Relaxed structures from a DFT study of an adlayer of CH on Si-terminated CoSi2(111)

They can include metastable forms and reference structures, such as a clean host or a free molecule. Learned potentials proposed many of the starting structures, and made any amorphous part.

A slab (CCo36HSi72), relaxed in rev-vdW-DF2 with the first 54 atoms held:
110
Lattice="11.3475 0 0 -5.6737 9.8272 0 0 0 25" pbc="T T F"
Si 0 2.184 6
Si 3.783 2.184 6
Si 7.565 2.184 6
Si -1.891 5.46 6
Si 1.891 5.46 6
Si 5.674 5.46 6
Si -3.782 8.735 6
Si 0 8.735 6
Si 3.783 8.735 6
Co 1.891 1.092 6.772
Co 5.674 1.092 6.772
Co 9.456 1.092 6.772
Co 0 4.368 6.772
Co 3.783 4.368 6.772
Co 7.565 4.368 6.772
Co -1.891 7.643 6.772
Co 1.891 7.643 6.772
Co 5.674 7.643 6.772
Si 0 0 7.544
Si 3.783 0 7.544
Si 7.565 0 7.544
Si -1.891 3.276 7.544
Si 1.891 3.276 7.544
Si 5.674 3.276 7.544
Si -3.783 6.552 7.544
Si 0 6.552 7.544
Si 3.783 6.552 7.544
Si 1.891 1.092 9.088
Si 5.674 1.092 9.088
Si 9.456 1.092 9.088
Si 0 4.368 9.088
Si 3.783 4.368 9.088
Si 7.565 4.368 9.088
Si -1.891 7.643 9.088
Si 1.891 7.643 9.088
Si 5.674 7.643 9.088
Co 0 0 9.861
Co 3.783 0 9.861
Co 7.565 0 9.861
Co -1.891 3.276 9.861
Co 1.891 3.276 9.861
Co 5.674 3.276 9.861
Co -3.783 6.552 9.861
Co 0 6.552 9.861
Co 3.783 6.552 9.861
Si 0 2.184 10.633
Si 3.783 2.184 10.633
Si 7.565 2.184 10.633
Si -1.891 5.46 10.633
Si 1.891 5.46 10.633
Si 5.674 5.46 10.633
Si -3.782 8.735 10.633
Si 0 8.735 10.633
Si 3.783 8.735 10.633
Si -1.832 3.257 12.199
Si 1.894 3.257 12.197
Si 5.703 3.255 12.192
Si -3.746 6.535 12.192
Si 0.032 6.536 12.189
Si 3.809 6.54 12.194
Si -5.642 9.81 12.194
Si -1.868 9.81 12.179
Si 1.927 9.814 12.18
Co 3.775 2.17 12.923
Co 7.624 2.175 12.923
Co -1.856 5.446 12.943
Co 1.913 5.447 12.938
Co 5.699 5.445 12.939
Co -3.754 8.724 12.943
Co 0.026 8.717 12.923
Co 3.808 8.729 12.944
Co 0.029 2.143 12.996
Si 5.697 1.092 13.64
Si 0.023 4.349 13.726
Si 3.793 4.353 13.705
Si 7.597 4.357 13.707
Si -1.862 7.636 13.713
Si 1.907 7.635 13.706
Si 5.694 7.634 13.709
Si 1.924 1.062 13.773
Si 9.468 1.067 13.771
Si 3.788 2.181 15.238
Si 7.616 2.181 15.24
Si 5.702 5.472 15.249
Si -3.782 8.695 15.242
Si 0.026 8.778 15.21
Si 0.032 2.097 15.326
Si -1.845 5.471 15.264
Si 1.905 5.467 15.257
Si 3.829 8.701 15.252
Co 5.7 1.243 15.902
Co 0.03 4.316 16.026
Co 3.782 4.364 16.007
Co 7.619 4.369 16.011
Co 5.7 7.629 16.023
Co -1.857 7.682 16.019
Co 1.902 7.672 16.007
Co 2.028 0.994 16.132
Co 9.389 1.01 16.126
Si 5.699 3.37 16.627
Si 1.921 3.241 16.709
Si 9.47 3.248 16.701
Si -3.738 6.54 16.691
Si 0.021 6.534 16.677
Si 3.775 6.54 16.691
Si -5.654 9.816 16.749
Si -1.613 9.756 17.006
Si 1.682 9.757 16.98
C 5.713 0.502 17.769
H 5.722 1.149 18.657

A slab (CCo36HSi72), relaxed in rev-vdW-DF2 with the first 54 atoms held:
110
Lattice="11.3475 0 0 -5.6737 9.8272 0 0 0 25" pbc="T T F"
Si 0 2.184 6
Si 3.783 2.184 6
Si 7.565 2.184 6
Si -1.891 5.46 6
Si 1.891 5.46 6
Si 5.674 5.46 6
Si -3.782 8.735 6
Si 0 8.735 6
Si 3.783 8.735 6
Co 1.891 1.092 6.772
Co 5.674 1.092 6.772
Co 9.456 1.092 6.772
Co 0 4.368 6.772
Co 3.783 4.368 6.772
Co 7.565 4.368 6.772
Co -1.891 7.643 6.772
Co 1.891 7.643 6.772
Co 5.674 7.643 6.772
Si 0 0 7.544
Si 3.783 0 7.544
Si 7.565 0 7.544
Si -1.891 3.276 7.544
Si 1.891 3.276 7.544
Si 5.674 3.276 7.544
Si -3.783 6.552 7.544
Si 0 6.552 7.544
Si 3.783 6.552 7.544
Si 1.891 1.092 9.088
Si 5.674 1.092 9.088
Si 9.456 1.092 9.088
Si 0 4.368 9.088
Si 3.783 4.368 9.088
Si 7.565 4.368 9.088
Si -1.891 7.643 9.088
Si 1.891 7.643 9.088
Si 5.674 7.643 9.088
Co 0 0 9.861
Co 3.783 0 9.861
Co 7.565 0 9.861
Co -1.891 3.276 9.861
Co 1.891 3.276 9.861
Co 5.674 3.276 9.861
Co -3.783 6.552 9.861
Co 0 6.552 9.861
Co 3.783 6.552 9.861
Si 0 2.184 10.633
Si 3.783 2.184 10.633
Si 7.565 2.184 10.633
Si -1.891 5.46 10.633
Si 1.891 5.46 10.633
Si 5.674 5.46 10.633
Si -3.782 8.735 10.633
Si 0 8.735 10.633
Si 3.783 8.735 10.633
Si 0.023 0 12.191
Si -1.858 3.268 12.188
Si 1.919 3.26 12.177
Si 5.688 3.257 12.189
Si 0.024 6.527 12.188
Si 3.793 6.532 12.191
Si 7.556 6.556 12.194
Si -1.868 9.824 12.189
Si 1.921 9.81 12.18
Co 7.598 2.172 12.923
Co -1.895 5.462 12.912
Co 0.027 8.712 12.922
Co 3.806 8.722 12.932
Co 0.032 2.18 12.954
Co 3.799 2.174 12.98
Co 1.91 5.433 12.954
Co 5.666 5.438 12.957
Co -3.768 8.753 12.957
Si 5.726 1.062 13.679
Si 9.483 1.078 13.706
Si -0.009 4.373 13.701
Si 7.568 4.355 13.697
Si -1.879 7.647 13.697
Si 1.917 7.627 13.706
Si 5.686 7.636 13.711
Si 1.907 1.106 13.773
Si 3.778 4.348 13.773
Si 7.609 2.166 15.224
Si -1.935 5.485 15.204
Si 0.037 8.707 15.223
Si 3.8 8.725 15.248
Si 3.896 2.119 15.255
Si 0.021 2.202 15.258
Si 1.886 5.433 15.257
Si 5.627 5.424 15.276
Si -3.775 8.793 15.276
Co 5.745 1.051 15.986
Co 9.5 1.089 16.013
Co -0.108 4.43 16.005
Co 7.562 4.383 15.999
Co -1.906 7.638 15.998
Co 1.916 7.607 16.012
Co 5.695 7.631 16.006
Co 1.959 1.172 16.124
Co 3.747 4.269 16.125
Si 5.78 3.233 16.674
Si 9.397 3.263 16.66
Si 3.808 6.536 16.673
Si -3.783 6.552 16.692
Si -0.019 6.61 16.659
Si -5.648 9.813 16.673
Si -1.801 9.756 16.672
Si 1.941 9.799 16.693
Si 1.504 3.502 16.976
C 3.045 2.609 17.067
H 3.604 2.285 17.949

A slab (C4Co36H4Si72), relaxed in rev-vdW-DF2 with the first 54 atoms held:
116
Lattice="11.3475 0 0 -5.6737 9.8272 0 0 0 25" pbc="T T F"
Si 0 2.184 6
Si 3.783 2.184 6
Si 7.565 2.184 6
Si -1.891 5.46 6
Si 1.891 5.46 6
Si 5.674 5.46 6
Si -3.782 8.735 6
Si 0 8.735 6
Si 3.783 8.735 6
Co 1.891 1.092 6.772
Co 5.674 1.092 6.772
Co 9.456 1.092 6.772
Co 0 4.368 6.772
Co 3.783 4.368 6.772
Co 7.565 4.368 6.772
Co -1.891 7.643 6.772
Co 1.891 7.643 6.772
Co 5.674 7.643 6.772
Si 0 0 7.544
Si 3.783 0 7.544
Si 7.565 0 7.544
Si -1.891 3.276 7.544
Si 1.891 3.276 7.544
Si 5.674 3.276 7.544
Si -3.783 6.552 7.544
Si 0 6.552 7.544
Si 3.783 6.552 7.544
Si 1.891 1.092 9.088
Si 5.674 1.092 9.088
Si 9.456 1.092 9.088
Si 0 4.368 9.088
Si 3.783 4.368 9.088
Si 7.565 4.368 9.088
Si -1.891 7.643 9.088
Si 1.891 7.643 9.088
Si 5.674 7.643 9.088
Co 0 0 9.861
Co 3.783 0 9.861
Co 7.565 0 9.861
Co -1.891 3.276 9.861
Co 1.891 3.276 9.861
Co 5.674 3.276 9.861
Co -3.783 6.552 9.861
Co 0 6.552 9.861
Co 3.783 6.552 9.861
Si 0 2.184 10.633
Si 3.783 2.184 10.633
Si 7.565 2.184 10.633
Si -1.891 5.46 10.633
Si 1.891 5.46 10.633
Si 5.674 5.46 10.633
Si -3.782 8.735 10.633
Si 0 8.735 10.633
Si 3.783 8.735 10.633
Si 3.8 0.017 12.195
Si -1.871 3.264 12.173
Si 1.922 3.285 12.177
Si 5.679 3.266 12.183
Si -0.007 6.508 12.189
Si 3.826 6.516 12.199
Si 7.55 6.537 12.202
Si -5.652 9.825 12.18
Si 1.903 9.813 12.17
Co 0.038 2.182 12.929
Co 7.585 2.182 12.932
Co 1.923 5.468 12.924
Co -3.768 8.749 12.943
Co 0.014 8.695 12.901
Co 3.801 8.715 12.913
Co 3.781 2.209 13.002
Co -1.927 5.428 12.951
Co 5.684 5.414 13.041
Si 9.482 1.078 13.639
Si 5.694 1.065 13.667
Si 0.015 4.376 13.68
Si -1.887 7.626 13.687
Si 1.916 7.638 13.712
Si 5.688 7.646 13.703
Si 1.915 1.112 13.769
Si 7.558 4.326 13.8
Si 3.768 4.364 13.817
Si 7.576 2.101 15.184
Si -0.014 2.211 15.182
Si 1.904 5.497 15.233
Si 0.025 8.694 15.184
Si 3.834 8.741 15.202
Si -3.783 8.777 15.25
Si 3.859 2.167 15.334
Si -1.94 5.397 15.262
Si 5.662 5.431 15.375
Co 9.485 1.077 15.918
Co 5.655 0.973 15.951
Co 0.021 4.489 15.964
Co -1.885 7.603 15.982
Co 5.708 7.635 16.011
Co 1.909 7.716 16.046
Co 1.914 1.125 16.117
Co 7.597 4.311 16.188
Co 3.736 4.409 16.153
Si 0.016 6.625 16.614
Si 3.777 6.663 16.634
Si -1.889 9.725 16.61
Si 0.007 0.007 16.659
Si -3.742 6.595 16.676
Si 7.682 0.026 16.886
Si -1.83 3.183 16.855
C 2.986 2.768 17.031
C 5.592 4.34 17.068
Si 6.342 2.695 17.197
Si 1.181 3.02 17.164
C 6.497 1.037 17.915
H 3.573 2.424 17.894
C -0.351 3.71 17.885
H 5.624 5.014 17.936
H 5.959 0.653 18.787
H -0.403 4.361 18.762

A slab (C4Co36H4Si72), relaxed in rev-vdW-DF2 with the first 54 atoms held:
116
Lattice="11.3475 0 0 -5.6737 9.8272 0 0 0 25" pbc="T T F"
Si 0 2.184 6
Si 3.783 2.184 6
Si 7.565 2.184 6
Si -1.891 5.46 6
Si 1.891 5.46 6
Si 5.674 5.46 6
Si -3.782 8.735 6
Si 0 8.735 6
Si 3.783 8.735 6
Co 1.891 1.092 6.772
Co 5.674 1.092 6.772
Co 9.456 1.092 6.772
Co 0 4.368 6.772
Co 3.783 4.368 6.772
Co 7.565 4.368 6.772
Co -1.891 7.643 6.772
Co 1.891 7.643 6.772
Co 5.674 7.643 6.772
Si 0 0 7.544
Si 3.783 0 7.544
Si 7.565 0 7.544
Si -1.891 3.276 7.544
Si 1.891 3.276 7.544
Si 5.674 3.276 7.544
Si -3.783 6.552 7.544
Si 0 6.552 7.544
Si 3.783 6.552 7.544
Si 1.891 1.092 9.088
Si 5.674 1.092 9.088
Si 9.456 1.092 9.088
Si 0 4.368 9.088
Si 3.783 4.368 9.088
Si 7.565 4.368 9.088
Si -1.891 7.643 9.088
Si 1.891 7.643 9.088
Si 5.674 7.643 9.088
Co 0 0 9.861
Co 3.783 0 9.861
Co 7.565 0 9.861
Co -1.891 3.276 9.861
Co 1.891 3.276 9.861
Co 5.674 3.276 9.861
Co -3.783 6.552 9.861
Co 0 6.552 9.861
Co 3.783 6.552 9.861
Si 0 2.184 10.633
Si 3.783 2.184 10.633
Si 7.565 2.184 10.633
Si -1.891 5.46 10.633
Si 1.891 5.46 10.633
Si 5.674 5.46 10.633
Si -3.782 8.735 10.633
Si 0 8.735 10.633
Si 3.783 8.735 10.633
Si 0.016 0.011 12.178
Si 3.792 0.02 12.191
Si -1.857 3.263 12.181
Si 1.95 3.28 12.194
Si 5.668 3.27 12.175
Si 0.003 6.504 12.182
Si 3.797 6.522 12.196
Si 7.543 6.55 12.195
Si 1.895 9.809 12.161
Co 7.569 2.181 12.885
Co -1.913 5.437 12.932
Co 0.002 8.685 12.897
Co 3.783 8.725 12.911
Co 0.065 2.195 12.953
Co 5.66 5.426 13.001
Co 1.903 5.466 12.978
Co -3.785 8.768 12.957
Co 3.826 2.186 13.066
Si 9.492 1.101 13.63
Si 5.743 1.03 13.684
Si 7.539 4.342 13.731
Si -0.002 4.377 13.727
Si -1.916 7.627 13.678
Si 5.668 7.649 13.693
Si 1.913 7.651 13.733
Si 1.929 1.118 13.807
Si 3.762 4.363 13.811
Si 7.615 2.161 15.12
Si -0.062 8.623 15.143
Si -1.963 5.445 15.224
Si 3.824 8.802 15.187
Si 4.032 2.04 15.344
Si 0.042 2.188 15.257
Si 1.867 5.535 15.289
Si 5.615 5.463 15.334
Si -3.794 8.792 15.269
Co 9.47 1.183 15.904
Co 5.879 0.834 16.028
Co -1.923 7.593 15.985
Co 5.666 7.659 15.986
Co 3.734 4.396 16.144
Co 7.512 4.363 16.076
Co -0.072 4.456 16.051
Co 1.869 7.868 16.108
Co 1.951 1.128 16.171
Si 9.413 3.316 16.608
Si 3.725 6.689 16.619
Si -3.806 6.604 16.657
Si -0.002 6.63 16.691
Si -1.832 9.691 16.67
Si 1.557 3.409 16.915
Si 5.625 9.793 16.861
C 3.183 2.635 16.981
C 5.592 4.296 17.023
Si 6.448 2.69 17.19
Si 2.36 9.743 17.423
C 9.768 0.54 17.805
H 3.725 2.369 17.895
H 5.6 4.954 17.906
C 6.669 1.085 18.012
H 9.877 1.246 18.639
H 6.034 0.789 18.855

A slab (C4Co36H4Si72), relaxed in rev-vdW-DF2 with the first 54 atoms held:
116
Lattice="11.3475 0 0 -5.6737 9.8272 0 0 0 25" pbc="T T F"
Si 0 2.184 6
Si 3.783 2.184 6
Si 7.565 2.184 6
Si -1.891 5.46 6
Si 1.891 5.46 6
Si 5.674 5.46 6
Si -3.782 8.735 6
Si 0 8.735 6
Si 3.783 8.735 6
Co 1.891 1.092 6.772
Co 5.674 1.092 6.772
Co 9.456 1.092 6.772
Co 0 4.368 6.772
Co 3.783 4.368 6.772
Co 7.565 4.368 6.772
Co -1.891 7.643 6.772
Co 1.891 7.643 6.772
Co 5.674 7.643 6.772
Si 0 0 7.544
Si 3.783 0 7.544
Si 7.565 0 7.544
Si -1.891 3.276 7.544
Si 1.891 3.276 7.544
Si 5.674 3.276 7.544
Si -3.783 6.552 7.544
Si 0 6.552 7.544
Si 3.783 6.552 7.544
Si 1.891 1.092 9.088
Si 5.674 1.092 9.088
Si 9.456 1.092 9.088
Si 0 4.368 9.088
Si 3.783 4.368 9.088
Si 7.565 4.368 9.088
Si -1.891 7.643 9.088
Si 1.891 7.643 9.088
Si 5.674 7.643 9.088
Co 0 0 9.861
Co 3.783 0 9.861
Co 7.565 0 9.861
Co -1.891 3.276 9.861
Co 1.891 3.276 9.861
Co 5.674 3.276 9.861
Co -3.783 6.552 9.861
Co 0 6.552 9.861
Co 3.783 6.552 9.861
Si 0 2.184 10.633
Si 3.783 2.184 10.633
Si 7.565 2.184 10.633
Si -1.891 5.46 10.633
Si 1.891 5.46 10.633
Si 5.674 5.46 10.633
Si -3.782 8.735 10.633
Si 0 8.735 10.633
Si 3.783 8.735 10.633
Si 7.621 0.018 12.172
Si 1.906 3.22 12.211
Si -1.82 3.262 12.186
Si 5.671 3.284 12.19
Si 0.043 6.547 12.167
Si 3.786 6.542 12.188
Si -3.762 6.56 12.184
Si -1.89 9.809 12.189
Si 5.674 9.796 12.193
Co 7.604 2.226 12.865
Co -1.834 5.449 12.913
Co 1.908 5.412 12.932
Co 0.065 8.754 12.894
Co 0.024 2.13 12.991
Co 3.791 2.147 12.991
Co 5.675 5.487 12.954
Co -3.803 8.732 13.01
Co 3.777 8.702 12.991
Si -1.842 7.655 13.628
Si 5.733 1.107 13.678
Si 9.444 1.079 13.728
Si 0.019 4.307 13.743
Si 3.794 4.346 13.734
Si 7.591 4.412 13.656
Si 1.865 7.578 13.728
Si 1.9 1.061 13.833
Si 5.673 7.655 13.824
Si 7.609 2.344 15.114
Si 1.91 5.383 15.236
Si -1.821 5.51 15.185
Si 3.658 8.647 15.247
Si 0.077 8.807 15.158
Si 3.89 2.101 15.331
Si 5.636 5.499 15.262
Si -0.025 2.035 15.354
Si -3.783 8.646 15.354
Co -1.774 7.792 15.888
Co 5.955 1.189 15.977
Co 3.792 4.323 16.037
Co 7.596 4.475 15.955
Co 9.245 1.115 16.052
Co 0.01 4.296 16.06
Co 1.722 7.516 16.079
Co 2.026 0.984 16.171
Co 5.706 7.599 16.211
Si 9.424 3.329 16.619
Si 5.745 3.365 16.622
Si 1.916 3.205 16.658
Si 3.72 6.518 16.734
Si 4.139 0.007 16.877
Si -3.465 6.482 16.926
Si -0.227 6.391 17.034
C -4.704 9.317 17.074
Si 4.821 9.5 17.199
Si 1.645 9.377 17.394
C -1.866 7.066 17.768
C 5.704 0.391 17.855
C 8.952 0.259 18
H -4.159 8.989 17.971
H 5.665 1.08 18.708
H -1.86 7.691 18.67
H 8.978 0.933 18.863

A slab (C4Co36H4Si72), relaxed in rev-vdW-DF2 with the first 54 atoms held:
116
Lattice="11.3475 0 0 -5.6737 9.8272 0 0 0 25" pbc="T T F"
Si 0 2.184 6
Si 3.783 2.184 6
Si 7.565 2.184 6
Si -1.891 5.46 6
Si 1.891 5.46 6
Si 5.674 5.46 6
Si -3.782 8.735 6
Si 0 8.735 6
Si 3.783 8.735 6
Co 1.891 1.092 6.772
Co 5.674 1.092 6.772
Co 9.456 1.092 6.772
Co 0 4.368 6.772
Co 3.783 4.368 6.772
Co 7.565 4.368 6.772
Co -1.891 7.643 6.772
Co 1.891 7.643 6.772
Co 5.674 7.643 6.772
Si 0 0 7.544
Si 3.783 0 7.544
Si 7.565 0 7.544
Si -1.891 3.276 7.544
Si 1.891 3.276 7.544
Si 5.674 3.276 7.544
Si -3.783 6.552 7.544
Si 0 6.552 7.544
Si 3.783 6.552 7.544
Si 1.891 1.092 9.088
Si 5.674 1.092 9.088
Si 9.456 1.092 9.088
Si 0 4.368 9.088
Si 3.783 4.368 9.088
Si 7.565 4.368 9.088
Si -1.891 7.643 9.088
Si 1.891 7.643 9.088
Si 5.674 7.643 9.088
Co 0 0 9.861
Co 3.783 0 9.861
Co 7.565 0 9.861
Co -1.891 3.276 9.861
Co 1.891 3.276 9.861
Co 5.674 3.276 9.861
Co -3.783 6.552 9.861
Co 0 6.552 9.861
Co 3.783 6.552 9.861
Si 0 2.184 10.633
Si 3.783 2.184 10.633
Si 7.565 2.184 10.633
Si -1.891 5.46 10.633
Si 1.891 5.46 10.633
Si 5.674 5.46 10.633
Si -3.782 8.735 10.633
Si 0 8.735 10.633
Si 3.783 8.735 10.633
Si -1.839 3.316 12.194
Si 1.89 3.28 12.165
Si 5.683 3.305 12.155
Si -3.758 6.529 12.183
Si 3.806 6.542 12.171
Si -0.015 6.59 12.222
Si -5.61 9.794 12.193
Si -1.884 9.765 12.189
Si 1.894 9.822 12.184
Co 0.036 2.161 12.929
Co 3.759 2.17 12.872
Co 7.606 2.247 12.905
Co 1.899 5.465 12.923
Co 3.806 8.751 12.866
Co 5.682 5.448 12.957
Co -3.749 8.677 13.027
Co -1.895 5.486 13.057
Co 0.009 8.752 13.17
Si 5.685 1.18 13.492
Si 1.914 1.046 13.709
Si 9.467 1.11 13.657
Si 3.769 4.315 13.678
Si 0.027 4.351 13.703
Si 1.951 7.611 13.72
Si 5.665 7.615 13.738
Si 7.561 4.378 13.813
Si -1.889 7.618 13.911
Si 3.831 8.749 15.105
Si 0.066 2.103 15.229
Si 3.82 2.061 15.153
Si 7.561 2.165 15.22
Si 1.935 5.34 15.2
Si 5.605 5.372 15.206
Si -1.901 5.369 15.39
Si -3.852 8.515 15.376
Si 0.109 8.353 15.474
Co 5.791 0.763 15.655
Co 1.963 0.928 16.023
Co 9.48 1.057 15.962
Co 3.781 4.215 15.986
Co 0.027 4.279 16.011
Co 2.195 7.542 16.035
Co 5.456 7.586 16.08
Co 7.489 4.237 16.199
Co -1.85 7.589 16.313
Si 1.997 9.746 16.499
Si 5.67 9.817 16.642
Si 1.912 3.139 16.652
Si 9.514 3.157 16.666
Si 5.551 2.936 16.809
Si 3.926 0.115 16.906
Si 0.409 6.308 17.02
C -2.817 5.97 17.059
Si 6.715 6.132 17.218
Si 3.634 5.958 17.431
C 5.302 1.228 17.603
H -2.247 5.594 17.921
C 2.012 6.754 17.913
C 5.216 6.743 18.043
H 5.927 0.895 18.445
H 1.98 7.449 18.762
H 5.237 7.419 18.904

A slab (C6Co36H6Si72), relaxed in rev-vdW-DF2 with the first 54 atoms held:
120
Lattice="11.3475 0 0 -5.6737 9.8272 0 0 0 25" pbc="T T F"
Si 0 2.184 6
Si 3.783 2.184 6
Si 7.565 2.184 6
Si -1.891 5.46 6
Si 1.891 5.46 6
Si 5.674 5.46 6
Si -3.782 8.735 6
Si 0 8.735 6
Si 3.783 8.735 6
Co 1.891 1.092 6.772
Co 5.674 1.092 6.772
Co 9.456 1.092 6.772
Co 0 4.368 6.772
Co 3.783 4.368 6.772
Co 7.565 4.368 6.772
Co -1.891 7.643 6.772
Co 1.891 7.643 6.772
Co 5.674 7.643 6.772
Si 0 0 7.544
Si 3.783 0 7.544
Si 7.565 0 7.544
Si -1.891 3.276 7.544
Si 1.891 3.276 7.544
Si 5.674 3.276 7.544
Si -3.783 6.552 7.544
Si 0 6.552 7.544
Si 3.783 6.552 7.544
Si 1.891 1.092 9.088
Si 5.674 1.092 9.088
Si 9.456 1.092 9.088
Si 0 4.368 9.088
Si 3.783 4.368 9.088
Si 7.565 4.368 9.088
Si -1.891 7.643 9.088
Si 1.891 7.643 9.088
Si 5.674 7.643 9.088
Co 0 0 9.861
Co 3.783 0 9.861
Co 7.565 0 9.861
Co -1.891 3.276 9.861
Co 1.891 3.276 9.861
Co 5.674 3.276 9.861
Co -3.783 6.552 9.861
Co 0 6.552 9.861
Co 3.783 6.552 9.861
Si 0 2.184 10.633
Si 3.783 2.184 10.633
Si 7.565 2.184 10.633
Si -1.891 5.46 10.633
Si 1.891 5.46 10.633
Si 5.674 5.46 10.633
Si -3.782 8.735 10.633
Si 0 8.735 10.633
Si 3.783 8.735 10.633
Si 3.81 0.006 12.181
Si 1.942 3.268 12.178
Si 5.684 3.274 12.212
Si 9.459 3.259 12.183
Si -3.76 6.516 12.184
Si 0.017 6.524 12.2
Si 3.802 6.524 12.19
Si -5.644 9.814 12.168
Si 1.876 9.821 12.178
Co 0.032 2.192 12.883
Co -3.744 8.709 12.896
Co 3.783 8.727 12.887
Co 3.803 2.175 12.994
Co 7.566 2.173 12.965
Co -1.889 5.418 12.981
Co 1.931 5.428 12.987
Co 5.691 5.462 12.977
Co -0.008 8.728 12.971
Si 9.474 1.092 13.642
Si 1.902 1.068 13.684
Si 0.032 4.357 13.737
Si -1.887 7.603 13.739
Si 1.899 7.652 13.681
Si 5.685 7.666 13.693
Si 5.675 1.094 13.776
Si 7.555 4.349 13.771
Si 3.828 4.361 13.788
Si 0.023 2.204 15.11
Si -3.711 8.693 15.143
Si 3.742 8.781 15.145
Si 7.611 2.129 15.291
Si 3.688 2.163 15.332
Si -1.873 5.433 15.302
Si 1.903 5.479 15.287
Si 5.75 5.582 15.332
Si -0.073 8.724 15.28
Co 9.615 1.077 15.929
Co 1.753 0.942 15.995
Co 1.905 7.684 15.987
Co 5.673 7.91 16.003
Co 5.706 1.053 16.101
Co 0.03 4.388 16.094
Co 3.818 4.43 16.099
Co 7.593 4.36 16.094
Co -1.911 7.528 16.099
Si -1.815 3.216 16.613
Si 5.697 3.268 16.592
Si 0.071 6.599 16.635
Si 3.842 6.698 16.578
Si 3.748 0.019 16.763
Si 2.03 9.801 16.891
C 2.011 4.379 17.005
C -3.015 5.916 17.069
Si 1.207 2.755 17.161
Si -3.84 7.525 17.531
Si 10.987 0.004 17.753
C 9.204 0.563 17.875
H 1.973 5.054 17.871
H -2.326 5.6 17.873
C -2.293 8.485 17.915
C 1.047 1.185 18.041
C 5.781 8.04 18.015
H 9.021 1.347 18.627
H 5.215 7.44 18.741
H -1.645 8.188 18.749
H 1.754 0.934 18.84

A slab (C6Co36H6Si72), relaxed in rev-vdW-DF2 with the first 54 atoms held:
120
Lattice="11.3475 0 0 -5.6737 9.8272 0 0 0 25" pbc="T T F"
Si 0 2.184 6
Si 3.783 2.184 6
Si 7.565 2.184 6
Si -1.891 5.46 6
Si 1.891 5.46 6
Si 5.674 5.46 6
Si -3.782 8.735 6
Si 0 8.735 6
Si 3.783 8.735 6
Co 1.891 1.092 6.772
Co 5.674 1.092 6.772
Co 9.456 1.092 6.772
Co 0 4.368 6.772
Co 3.783 4.368 6.772
Co 7.565 4.368 6.772
Co -1.891 7.643 6.772
Co 1.891 7.643 6.772
Co 5.674 7.643 6.772
Si 0 0 7.544
Si 3.783 0 7.544
Si 7.565 0 7.544
Si -1.891 3.276 7.544
Si 1.891 3.276 7.544
Si 5.674 3.276 7.544
Si -3.783 6.552 7.544
Si 0 6.552 7.544
Si 3.783 6.552 7.544
Si 1.891 1.092 9.088
Si 5.674 1.092 9.088
Si 9.456 1.092 9.088
Si 0 4.368 9.088
Si 3.783 4.368 9.088
Si 7.565 4.368 9.088
Si -1.891 7.643 9.088
Si 1.891 7.643 9.088
Si 5.674 7.643 9.088
Co 0 0 9.861
Co 3.783 0 9.861
Co 7.565 0 9.861
Co -1.891 3.276 9.861
Co 1.891 3.276 9.861
Co 5.674 3.276 9.861
Co -3.783 6.552 9.861
Co 0 6.552 9.861
Co 3.783 6.552 9.861
Si 0 2.184 10.633
Si 3.783 2.184 10.633
Si 7.565 2.184 10.633
Si -1.891 5.46 10.633
Si 1.891 5.46 10.633
Si 5.674 5.46 10.633
Si -3.782 8.735 10.633
Si 0 8.735 10.633
Si 3.783 8.735 10.633
Si 0.024 0.002 12.169
Si 3.768 0.053 12.194
Si -1.866 3.245 12.179
Si 1.948 3.293 12.197
Si 5.663 3.262 12.182
Si 0.002 6.504 12.187
Si 3.834 6.517 12.193
Si 7.54 6.526 12.202
Si 1.894 9.807 12.163
Co 0.058 2.175 12.941
Co 7.564 2.17 12.904
Co -1.921 5.412 12.939
Co -0.039 8.71 12.859
Co 3.81 8.719 12.899
Co -3.78 8.759 12.945
Co 1.939 5.489 12.962
Co 3.801 2.212 13.104
Co 5.67 5.397 13.059
Si 9.483 1.085 13.649
Si 5.711 1.05 13.709
Si 0.032 4.373 13.676
Si -1.922 7.609 13.667
Si 5.682 7.637 13.696
Si 1.894 7.683 13.674
Si 1.922 1.102 13.814
Si 7.555 4.312 13.8
Si 3.762 4.376 13.886
Si 7.603 2.108 15.144
Si -0.099 8.676 15.095
Si -0.01 2.178 15.196
Si -1.919 5.366 15.245
Si 3.854 8.763 15.164
Si 1.957 5.636 15.291
Si -3.793 8.742 15.253
Si 3.96 2.079 15.42
Si 5.677 5.394 15.417
Co 0.092 4.516 15.948
Co 9.456 1.117 15.953
Co -1.925 7.556 15.965
Co 5.68 7.622 15.987
Co 1.811 7.947 15.979
Co 5.829 0.843 16.057
Co 1.906 1.06 16.177
Co 7.622 4.276 16.184
Co 3.726 4.482 16.258
Si 0.013 6.646 16.558
Si -3.788 6.567 16.663
Si -1.861 9.664 16.67
Si -1.762 3.259 16.83
Si 3.724 6.829 16.856
Si 5.679 9.726 16.893
C 3.056 2.738 17.03
Si 1.245 3.016 17.129
C 5.642 4.242 17.096
Si 6.495 2.615 17.249
Si 2.503 9.691 17.732
C 9.888 0.609 17.828
H 3.623 2.412 17.912
C -0.271 3.737 17.87
C 2.493 7.82 17.88
H 5.675 4.905 17.974
C 6.7 0.977 18.061
H 10.077 1.339 18.625
H -0.307 4.396 18.742
H 1.903 7.341 18.672
H 6.025 0.708 18.883
